Relaxed structures: Fm-3m KF(100) on Fm-3m NaF(100)

4 cells of KF(100) on 5 of NaF(100), with [01-1] along [01-3]; the film is strained by −3.7% and −3.7% in the plane and +1.5% along its normal. The learned potential PET-MAD placed the film on the substrate, for up to three pairs of terminations. DFT then relaxed up to 6 Å on each side of the interface, with the rest of the substrate held and the rest of the film rigid, and the same atoms of each slab alone.

The interface (68 F, 28 K and 40 Na atoms), relaxed in r2SCAN+rVV10:
136
Lattice="3.2144 6.4288 0 -6.4288 3.2144 0 0 0 48" pbc="T T F"
F -6.427 3.213 6.547
F -3.212 3.213 6.547
F 0.002 3.213 6.547
F -3.212 6.427 6.547
F 0.002 6.427 6.547
Na -1.607 1.605 6.583
Na -4.821 4.819 6.583
Na -1.607 4.819 6.583
Na 1.608 4.819 6.583
Na -1.607 8.033 6.583
F -1.6 1.611 8.864
Na -6.423 3.217 8.858
Na -3.209 3.217 8.858
Na 0.006 3.217 8.858
F -4.814 4.825 8.864
F -1.6 4.825 8.864
F 1.615 4.825 8.864
Na -3.209 6.432 8.858
Na 0.006 6.432 8.858
F -1.6 8.04 8.864
F 0 0 11.152
Na -1.607 1.607 11.152
F -3.214 3.214 11.152
F 0 3.214 11.152
Na -4.822 4.822 11.152
Na -1.607 4.822 11.152
Na 1.607 4.822 11.152
F -3.214 6.429 11.152
F 0 6.429 11.152
Na -1.607 8.036 11.152
Na 0 0 13.425
F -1.607 1.607 13.425
Na -3.214 3.214 13.425
Na 0 3.214 13.425
F -4.822 4.822 13.425
F -1.607 4.822 13.425
F 1.607 4.822 13.425
Na -3.214 6.429 13.425
Na 0 6.429 13.425
F -1.607 8.036 13.425
F 0 0 15.698
Na -1.607 1.607 15.698
F -3.214 3.214 15.698
F 0 3.214 15.698
Na -4.822 4.822 15.698
Na -1.607 4.822 15.698
Na 1.607 4.822 15.698
F -3.214 6.429 15.698
F 0 6.429 15.698
Na -1.607 8.036 15.698
F -1.608 1.609 17.98
Na -6.421 3.217 17.988
Na -3.221 3.215 17.991
Na 0 3.222 17.989
F -4.821 4.83 17.987
F -1.612 4.82 17.988
F 1.615 4.823 17.986
Na -3.212 6.429 17.998
Na 0.002 6.422 17.989
F -1.605 8.031 17.988
Na -1.611 1.612 20.257
F -6.406 3.224 20.261
F -3.236 3.215 20.274
F -0.002 3.235 20.268
Na -1.631 4.824 20.295
Na 1.639 4.815 20.29
Na -4.813 4.852 20.292
F -3.208 6.429 20.304
F 0.007 6.406 20.265
Na -1.608 8.012 20.293
F -1.617 1.609 22.496
Na -6.385 3.247 22.503
Na -3.271 3.199 22.544
Na -0.018 3.26 22.524
Na 0.03 6.373 22.516
F -1.638 4.78 22.608
F -4.856 4.874 22.606
F 1.666 4.855 22.592
F -1.568 7.998 22.596
Na -3.192 6.432 22.802
F -3.08 6.436 25.159
K 0.954 2.385 25.373
F -4.665 3.226 25.399
K -2.227 4.037 25.375
F 0.14 4.837 25.406
K 2.523 5.623 25.377
K -0.67 7.28 25.371
F -1.458 1.613 25.532
F 0.962 2.421 28.034
F -2.269 4.037 28.037
F 2.561 5.615 28.031
K -3.07 6.432 28.013
F -0.676 7.236 28.029
K -1.463 1.612 28.093
K -4.676 3.222 28.059
K 0.145 4.829 28.059
F -1.46 1.611 30.725
K 0.951 2.415 30.725
F -4.674 3.219 30.725
K -2.264 4.022 30.725
F 0.147 4.826 30.725
K 2.558 5.629 30.725
F -3.067 6.433 30.725
K -0.656 7.236 30.725
K -1.46 1.611 33.402
F 0.951 2.415 33.402
K -4.674 3.219 33.402
F -2.264 4.022 33.402
K 0.147 4.826 33.402
F 2.558 5.629 33.402
K -3.067 6.433 33.402
F -0.656 7.236 33.402
F -1.46 1.611 36.078
K 0.951 2.415 36.078
F -4.674 3.219 36.078
K -2.264 4.022 36.078
F 0.147 4.826 36.078
K 2.558 5.629 36.078
F -3.067 6.433 36.078
K -0.656 7.236 36.078
K -1.452 1.618 38.759
F 0.958 2.423 38.764
K -4.666 3.225 38.759
F -2.256 4.03 38.764
K 0.155 4.833 38.759
F 2.565 5.637 38.764
K -3.059 6.44 38.759
F -0.649 7.244 38.764
F -1.462 1.611 41.419
K 0.95 2.414 41.442
F -4.676 3.218 41.419
K -2.264 4.021 41.442
F 0.146 4.825 41.419
K 2.557 5.628 41.442
F -3.069 6.432 41.419
K -0.657 7.236 41.442

The strained slab of Fm-3m KF(100) alone (28 F and 28 K atoms), relaxed in r2SCAN+rVV10:
56
Lattice="3.2144 6.4288 0 -6.4288 3.2144 0 0 0 30.24" pbc="T T F"
F -1.461 1.611 7.094
K 0.948 2.416 7.074
F -4.675 3.219 7.102
K -2.265 4.021 7.075
F 0.146 4.825 7.101
K 2.56 5.631 7.079
F -3.069 6.431 7.094
K -0.656 7.236 7.074
K -1.458 1.608 9.773
F 0.949 2.413 9.764
K -4.673 3.216 9.775
F -2.262 4.019 9.764
K 0.149 4.823 9.775
F 2.558 5.629 9.766
K -3.066 6.43 9.762
F -0.656 7.236 9.764
F -1.457 1.609 12.449
K 0.954 2.412 12.449
F -4.671 3.216 12.449
K -2.26 4.019 12.449
F 0.15 4.823 12.449
K 2.561 5.627 12.449
F -3.064 6.43 12.449
K -0.653 7.234 12.449
K -1.457 1.609 15.126
F 0.954 2.412 15.126
K -4.671 3.216 15.126
F -2.26 4.019 15.126
K 0.15 4.823 15.126
F 2.561 5.627 15.126
K -3.064 6.43 15.126
F -0.653 7.234 15.126
F -1.457 1.609 17.802
K 0.954 2.412 17.802
F -4.671 3.216 17.802
K -2.26 4.019 17.802
F 0.15 4.823 17.802
K 2.561 5.627 17.802
F -3.064 6.43 17.802
K -0.653 7.234 17.802
K -1.449 1.616 20.483
F 0.961 2.42 20.488
K -4.663 3.223 20.483
F -2.253 4.027 20.488
K 0.159 4.83 20.483
F 2.568 5.634 20.488
K -3.056 6.437 20.483
F -0.646 7.241 20.488
F -1.458 1.608 23.143
F -4.673 3.215 23.143
F 0.149 4.822 23.143
F -3.066 6.429 23.143
K 0.953 2.411 23.167
K -2.261 4.019 23.167
K 2.56 5.626 23.167
K -0.654 7.233 23.167
